Relaxed structures from a DFT study of Ti on Au's site in Au (Fm-3m)

They can include metastable forms and reference structures, such as a clean host or a free molecule. Learned potentials proposed many of the starting structures, and made any amorphous part.

A periodic cell (Au215Ti, net moment 1.2 μB), relaxed in r2SCAN:
216
Lattice="0 12.3734 12.3734 12.3734 0 12.3734 12.3734 12.3734 0" pbc="T T T"
Ti 0 0 0
Au 2.031 2.031 0
Au 4.12 4.12 0
Au 6.187 6.187 0
Au 8.253 8.253 0
Au 10.343 10.343 0
Au 2.031 0 2.031
Au 0 2.031 2.031
Au 12.373 10.343 2.031
Au 10.343 12.373 2.031
Au 4.12 2.061 2.061
Au 2.061 4.12 2.061
Au 6.186 4.125 2.062
Au 4.125 6.186 2.062
Au 8.248 6.188 2.062
Au 6.188 8.248 2.062
Au 10.312 8.253 2.061
Au 8.253 10.312 2.061
Au 4.12 0 4.12
Au 2.061 2.061 4.12
Au 6.186 2.062 4.125
Au 0 4.12 4.12
Au 4.125 4.125 4.125
Au 8.249 4.124 4.124
Au 2.062 6.186 4.125
Au 6.187 6.187 4.124
Au 10.311 6.188 4.125
Au 4.124 8.249 4.124
Au 8.249 8.249 4.125
Au 12.373 8.253 4.12
Au 6.188 10.311 4.125
Au 10.312 10.312 4.12
Au 14.435 10.312 4.12
Au 8.253 12.373 4.12
Au 12.373 12.373 4.146
Au 10.312 14.435 4.12
Au 6.187 0 6.187
Au 4.125 2.062 6.186
Au 8.248 2.062 6.188
Au 2.062 4.125 6.186
Au 6.187 4.124 6.187
Au 10.311 4.125 6.188
Au 0 6.187 6.187
Au 4.124 6.187 6.187
Au 8.249 6.187 6.187
Au 12.373 6.187 6.187
Au 2.062 8.248 6.188
Au 6.187 8.249 6.187
Au 10.311 8.248 6.186
Au 14.436 8.248 6.186
Au 4.125 10.311 6.188
Au 8.248 10.311 6.186
Au 12.373 10.307 6.187
Au 16.498 10.311 6.186
Au 6.187 12.373 6.187
Au 10.307 12.373 6.187
Au 14.439 12.373 6.187
Au 8.248 14.436 6.186
Au 12.373 14.439 6.187
Au 10.311 16.498 6.186
Au 6.188 2.062 8.248
Au 4.124 4.124 8.249
Au 8.249 4.125 8.249
Au 2.062 6.188 8.248
Au 6.187 6.187 8.249
Au 10.311 6.186 8.248
Au 14.436 6.186 8.248
Au 4.125 8.249 8.249
Au 8.249 8.249 8.249
Au 12.373 8.249 8.249
Au 16.498 8.249 8.249
Au 6.186 10.311 8.248
Au 10.311 10.311 8.249
Au 14.435 10.311 8.249
Au 18.561 10.311 8.248
Au 8.249 12.373 8.249
Au 12.373 12.373 8.247
Au 16.498 12.373 8.249
Au 6.186 14.436 8.248
Au 10.311 14.435 8.249
Au 14.435 14.435 8.249
Au 8.249 16.498 8.249
Au 12.373 16.498 8.249
Au 10.311 18.561 8.248
Au 8.253 0 8.253
Au 10.312 2.061 8.253
Au 12.373 4.12 8.253
Au 0 8.253 8.253
Au 2.061 10.312 8.253
Au 4.12 12.373 8.253
Au 10.343 0 10.343
Au 12.373 2.031 10.343
Au 8.253 2.061 10.312
Au 6.188 4.125 10.311
Au 10.312 4.12 10.312
Au 14.435 4.12 10.312
Au 4.125 6.188 10.311
Au 8.248 6.186 10.311
Au 12.373 6.187 10.307
Au 16.498 6.186 10.311
Au 6.186 8.248 10.311
Au 10.311 8.249 10.311
Au 14.435 8.249 10.311
Au 18.561 8.248 10.311
Au 2.061 8.253 10.312
Au 0 10.343 10.343
Au 4.12 10.312 10.312
Au 8.25 10.311 10.311
Au 12.373 10.311 10.311
Au 16.497 10.311 10.311
Au 20.627 10.312 10.312
Au 2.031 12.373 10.343
Au 6.187 12.373 10.307
Au 10.311 12.373 10.311
Au 14.436 12.373 10.311
Au 18.559 12.373 10.307
Au 4.12 14.435 10.312
Au 8.25 14.435 10.311
Au 12.373 14.436 10.311
Au 16.497 14.435 10.311
Au 6.186 16.498 10.311
Au 10.311 16.497 10.311
Au 14.435 16.497 10.311
Au 8.248 18.561 10.311
Au 12.373 18.559 10.307
Au 10.312 20.627 10.312
Au 10.343 2.031 12.373
Au 8.253 4.12 12.373
Au 12.373 4.146 12.373
Au 6.187 6.187 12.373
Au 10.307 6.187 12.373
Au 14.439 6.187 12.373
Au 8.249 8.249 12.373
Au 12.373 8.247 12.373
Au 16.498 8.249 12.373
Au 4.12 8.253 12.373
Au 2.031 10.343 12.373
Au 6.187 10.307 12.373
Au 10.311 10.311 12.373
Au 14.436 10.311 12.373
Au 18.559 10.307 12.373
Au 4.146 12.373 12.373
Au 8.247 12.373 12.373
Au 12.373 12.373 12.373
Au 16.5 12.373 12.373
Au 20.6 12.373 12.373
Au 6.187 14.439 12.373
Au 10.311 14.436 12.373
Au 14.436 14.436 12.373
Au 18.559 14.439 12.373
Au 8.249 16.498 12.373
Au 12.373 16.5 12.373
Au 16.498 16.498 12.373
Au 10.307 18.559 12.373
Au 14.439 18.559 12.373
Au 12.373 20.6 12.373
Au 10.312 4.12 14.435
Au 8.248 6.186 14.436
Au 12.373 6.187 14.439
Au 6.186 8.248 14.436
Au 10.311 8.249 14.435
Au 14.435 8.249 14.435
Au 4.12 10.312 14.435
Au 8.249 10.311 14.435
Au 12.373 10.311 14.436
Au 16.497 10.311 14.435
Au 6.187 12.373 14.439
Au 10.311 12.373 14.436
Au 14.436 12.373 14.436
Au 18.559 12.373 14.439
Au 8.25 14.435 14.435
Au 12.373 14.436 14.436
Au 16.497 14.435 14.435
Au 20.627 14.435 14.435
Au 10.311 16.497 14.435
Au 14.435 16.497 14.435
Au 18.561 16.498 14.436
Au 12.373 18.559 14.439
Au 16.498 18.561 14.436
Au 14.435 20.627 14.435
Au 10.311 6.186 16.498
Au 8.249 8.249 16.498
Au 12.373 8.249 16.498
Au 6.186 10.311 16.498
Au 10.311 10.311 16.497
Au 14.435 10.311 16.497
Au 8.249 12.373 16.498
Au 12.373 12.373 16.5
Au 16.498 12.373 16.498
Au 10.311 14.435 16.497
Au 14.435 14.435 16.497
Au 18.561 14.436 16.498
Au 12.373 16.498 16.498
Au 16.498 16.498 16.498
Au 20.622 16.498 16.498
Au 14.436 18.561 16.498
Au 18.56 18.56 16.498
Au 16.498 20.622 16.498
Au 10.311 8.248 18.561
Au 8.248 10.311 18.561
Au 12.373 10.307 18.559
Au 10.307 12.373 18.559
Au 14.439 12.373 18.559
Au 12.373 14.439 18.559
Au 16.498 14.436 18.561
Au 14.436 16.498 18.561
Au 18.56 16.498 18.56
Au 16.498 18.56 18.56
Au 20.622 18.56 18.56
Au 18.56 20.622 18.56
Au 10.312 10.312 20.627
Au 12.373 12.373 20.6
Au 14.435 14.435 20.627
Au 16.498 16.498 20.622
Au 18.56 18.56 20.622
Au 20.622 20.622 20.622
